Relaxed surfaces of Ta3Cr3C (Fd-3m)

Miller indices refer to the conventional cell with roughly a = 11.4 Å. A slab's termination, or an adsorbate's site, needn't be the most stable one. Unless it was free, the lattice is the bulk crystal's, which may come from another functional.

A (111) slab with Cl added as an adsorbate (8 C, 1 Cl, 24 Cr and 24 Ta atoms), relaxed in r2SCAN with the first 38 atoms held:
57
Lattice="8.0982 0 0 -4.0491 7.0133 0 0 0 26.6111" pbc="T T F"
Ta 0.513 2.634 6.427
Ta 3.536 2.634 6.427
Ta 2.025 5.252 6.427
C 2.025 1.11 6.478
C -0.051 4.705 6.478
C 4.1 4.705 6.478
Cr 6.074 1.169 6.807
Ta -2.025 4.106 7.135
Ta -3.53 6.714 7.135
Ta -0.519 6.714 7.135
Cr -0.742 1.909 8.547
Cr 4.791 1.909 8.547
Cr 2.025 6.701 8.547
Ta 2.025 1.682 8.787
Ta 0.445 4.419 8.787
Ta 3.604 4.419 8.787
Cr -2.025 5.844 9.215
Cr 0 0 9.951
Cr 4.049 0 9.951
Cr -2.025 3.507 9.951
C 2.025 3.507 9.951
Cr 6.074 1.169 10.688
Ta 0.467 2.607 11.159
Ta 3.582 2.607 11.159
Ta 2.025 5.305 11.159
Cr 2.025 0.305 11.299
Cr -0.749 5.108 11.299
Cr 4.798 5.108 11.299
Ta 4.516 0.27 12.812
Ta 7.631 0.27 12.812
Ta 6.074 2.968 12.812
C 0 2.338 13.258
C 4.049 2.338 13.258
Cr -2.025 5.844 13.258
C 2.025 5.844 13.258
Ta 2.025 1.708 13.703
Ta 0.467 4.406 13.703
Ta 3.582 4.406 13.703
Cr -2.024 4.389 15.194
Cr -3.275 6.58 15.198
Cr -0.775 6.58 15.199
Ta -0.494 2.058 15.351
Ta 4.543 2.058 15.352
Ta 2.024 6.394 15.367
Cr 2.025 3.492 15.766
Cr 2.024 1.224 16.603
Cr -0.002 4.677 16.582
Cr 4.057 4.682 16.58
C 6.073 1.169 16.711
Cr -2.023 5.915 17.301
Ta 6.076 3.121 17.65
Ta 4.433 0.219 17.692
Ta 7.714 0.221 17.694
Cr 0.699 2.763 17.749
Cr 3.345 2.781 17.745
Cr 2.021 4.781 17.882
Cl 2.024 6.489 19.556

A (111) slab with Cl added as an adsorbate (8 C, 1 Cl, 24 Cr and 24 Ta atoms), relaxed in r2SCAN with the first 38 atoms held:
57
Lattice="8.0982 0 0 -4.0491 7.0133 0 0 0 26.6111" pbc="T T F"
Ta 0.513 2.634 6.427
Ta 3.536 2.634 6.427
Ta 2.025 5.252 6.427
C 2.025 1.11 6.478
C -0.051 4.705 6.478
C 4.1 4.705 6.478
Cr 6.074 1.169 6.807
Ta -2.025 4.106 7.135
Ta -3.53 6.714 7.135
Ta -0.519 6.714 7.135
Cr -0.742 1.909 8.547
Cr 4.791 1.909 8.547
Cr 2.025 6.701 8.547
Ta 2.025 1.682 8.787
Ta 0.445 4.419 8.787
Ta 3.604 4.419 8.787
Cr -2.025 5.844 9.215
Cr 0 0 9.951
Cr 4.049 0 9.951
Cr -2.025 3.507 9.951
C 2.025 3.507 9.951
Cr 6.074 1.169 10.688
Ta 0.467 2.607 11.159
Ta 3.582 2.607 11.159
Ta 2.025 5.305 11.159
Cr 2.025 0.305 11.299
Cr -0.749 5.108 11.299
Cr 4.798 5.108 11.299
Ta 4.516 0.27 12.812
Ta 7.631 0.27 12.812
Ta 6.074 2.968 12.812
C 0 2.338 13.258
C 4.049 2.338 13.258
Cr -2.025 5.844 13.258
C 2.025 5.844 13.258
Ta 2.025 1.708 13.703
Ta 0.467 4.406 13.703
Ta 3.582 4.406 13.703
Cr -2.025 4.396 15.21
Cr -3.279 6.568 15.21
Cr -0.77 6.568 15.21
Ta -0.486 2.057 15.342
Ta 4.535 2.057 15.342
Ta 2.025 6.405 15.342
Cr 2.025 3.507 15.796
Cr 2.025 1.248 16.625
Cr 0.069 4.636 16.625
Cr 3.981 4.636 16.625
C 6.074 1.169 16.663
Cr -2.025 5.844 17.264
Ta 4.454 0.234 17.663
Ta 7.693 0.234 17.663
Ta 6.074 3.039 17.663
Cr 0.708 2.747 17.86
Cr 3.341 2.747 17.86
Cr 2.025 5.026 17.86
Cl 2.025 3.507 19.663

A (111) slab with OH added as an adsorbate (8 C, 24 Cr, 1 H, 1 O and 24 Ta atoms), relaxed in r2SCAN with the first 38 atoms held:
58
Lattice="8.0982 0 0 -4.0491 7.0133 0 0 0 26.6111" pbc="T T F"
Ta 0.513 2.634 6.427
Ta 3.536 2.634 6.427
Ta 2.025 5.252 6.427
C 2.025 1.11 6.478
C -0.051 4.705 6.478
C 4.1 4.705 6.478
Cr 6.074 1.169 6.807
Ta -2.025 4.106 7.135
Ta -3.53 6.714 7.135
Ta -0.519 6.714 7.135
Cr -0.742 1.909 8.547
Cr 4.791 1.909 8.547
Cr 2.025 6.701 8.547
Ta 2.025 1.682 8.787
Ta 0.445 4.419 8.787
Ta 3.604 4.419 8.787
Cr -2.025 5.844 9.215
Cr 0 0 9.951
Cr 4.049 0 9.951
Cr -2.025 3.507 9.951
C 2.025 3.507 9.951
Cr 6.074 1.169 10.688
Ta 0.467 2.607 11.159
Ta 3.582 2.607 11.159
Ta 2.025 5.305 11.159
Cr 2.025 0.305 11.299
Cr -0.749 5.108 11.299
Cr 4.798 5.108 11.299
Ta 4.516 0.27 12.812
Ta 7.631 0.27 12.812
Ta 6.074 2.968 12.812
C 0 2.338 13.258
C 4.049 2.338 13.258
Cr -2.025 5.844 13.258
C 2.025 5.844 13.258
Ta 2.025 1.708 13.703
Ta 0.467 4.406 13.703
Ta 3.582 4.406 13.703
Cr -2.015 4.396 15.208
Cr -3.284 6.571 15.192
Cr -0.766 6.559 15.208
Ta -0.485 2.053 15.35
Ta 4.528 2.061 15.356
Ta 2.029 6.407 15.35
Cr 2.02 3.509 15.77
Cr 2.023 1.173 16.584
Cr 0.061 4.64 16.619
Cr 4.045 4.675 16.585
C 6.086 1.162 16.684
Cr -1.957 5.805 17.303
Ta 7.768 0.191 17.65
Ta 4.451 0.253 17.694
Ta 6.055 3.032 17.695
Cr 0.706 2.74 17.757
Cr 2.029 5.033 17.757
Cr 3.179 2.839 17.857
O 4.601 2.017 19.047
H 4.607 2.012 20.01

A (111) slab with OH added as an adsorbate (8 C, 24 Cr, 1 H, 1 O and 24 Ta atoms), relaxed in r2SCAN with the first 38 atoms held:
58
Lattice="8.0982 0 0 -4.0491 7.0133 0 0 0 26.6111" pbc="T T F"
Ta 0.513 2.634 6.427
Ta 3.536 2.634 6.427
Ta 2.025 5.252 6.427
C 2.025 1.11 6.478
C -0.051 4.705 6.478
C 4.1 4.705 6.478
Cr 6.074 1.169 6.807
Ta -2.025 4.106 7.135
Ta -3.53 6.714 7.135
Ta -0.519 6.714 7.135
Cr -0.742 1.909 8.547
Cr 4.791 1.909 8.547
Cr 2.025 6.701 8.547
Ta 2.025 1.682 8.787
Ta 0.445 4.419 8.787
Ta 3.604 4.419 8.787
Cr -2.025 5.844 9.215
Cr 0 0 9.951
Cr 4.049 0 9.951
Cr -2.025 3.507 9.951
C 2.025 3.507 9.951
Cr 6.074 1.169 10.688
Ta 0.467 2.607 11.159
Ta 3.582 2.607 11.159
Ta 2.025 5.305 11.159
Cr 2.025 0.305 11.299
Cr -0.749 5.108 11.299
Cr 4.798 5.108 11.299
Ta 4.516 0.27 12.812
Ta 7.631 0.27 12.812
Ta 6.074 2.968 12.812
C 0 2.338 13.258
C 4.049 2.338 13.258
Cr -2.025 5.844 13.258
C 2.025 5.844 13.258
Ta 2.025 1.708 13.703
Ta 0.467 4.406 13.703
Ta 3.582 4.406 13.703
Cr -2.025 4.395 15.204
Cr -3.279 6.569 15.205
Cr -0.769 6.569 15.205
Ta -0.482 2.059 15.344
Ta 4.531 2.059 15.344
Ta 2.024 6.402 15.344
Cr 2.025 3.506 15.802
Cr 2.025 1.231 16.62
Cr 0.053 4.645 16.619
Cr 3.997 4.645 16.619
C 6.074 1.17 16.656
Cr -2.024 5.85 17.269
Ta 4.459 0.237 17.664
Ta 7.689 0.237 17.663
Ta 6.073 3.038 17.661
Cr 0.732 2.763 17.87
Cr 3.318 2.761 17.871
Cr 2.026 5.002 17.87
O 2.025 3.509 19.218
H 2.026 3.509 20.18

A (111) slab (8 C, 24 Cr and 24 Ta atoms), relaxed in HSE06+D4 with the first 38 atoms held:
56
Lattice="8.0982 0 0 -4.0491 7.0133 0 0 0 26.6111" pbc="T T F"
Ta 0.513 2.634 6.427
Ta 3.536 2.634 6.427
Ta 2.025 5.252 6.427
C 2.025 1.11 6.478
C -0.051 4.705 6.478
C 4.1 4.705 6.478
Cr 6.074 1.169 6.807
Ta -2.025 4.106 7.135
Ta -3.53 6.714 7.135
Ta -0.519 6.714 7.135
Cr -0.742 1.909 8.547
Cr 4.791 1.909 8.547
Cr 2.025 6.701 8.547
Ta 2.025 1.682 8.787
Ta 0.445 4.419 8.787
Ta 3.604 4.419 8.787
Cr -2.025 5.844 9.215
Cr 0 0 9.951
Cr 4.049 0 9.951
Cr -2.025 3.507 9.951
C 2.025 3.507 9.951
Cr 6.074 1.169 10.688
Ta 0.467 2.607 11.159
Ta 3.582 2.607 11.159
Ta 2.025 5.305 11.159
Cr 2.025 0.305 11.299
Cr -0.749 5.108 11.299
Cr 4.798 5.108 11.299
Ta 4.516 0.27 12.812
Ta 7.631 0.27 12.812
Ta 6.074 2.968 12.812
C 0 2.338 13.258
C 4.049 2.338 13.258
Cr -2.025 5.844 13.258
C 2.025 5.844 13.258
Ta 2.025 1.708 13.703
Ta 0.467 4.406 13.703
Ta 3.582 4.406 13.703
Cr -2.025 4.399 15.172
Cr -3.276 6.567 15.172
Cr -0.773 6.567 15.172
Ta -0.498 2.05 15.343
Ta 4.547 2.05 15.343
Ta 2.025 6.419 15.343
Cr 2.025 3.507 15.749
Cr 2.025 1.174 16.536
Cr 0.004 4.673 16.536
Cr 4.045 4.673 16.536
C 6.074 1.169 16.653
Cr -2.025 5.844 17.267
Cr 0.67 2.725 17.587
Cr 3.379 2.725 17.587
Cr 2.025 5.071 17.587
Ta 4.441 0.226 17.658
Ta 7.706 0.226 17.658
Ta 6.074 3.054 17.658
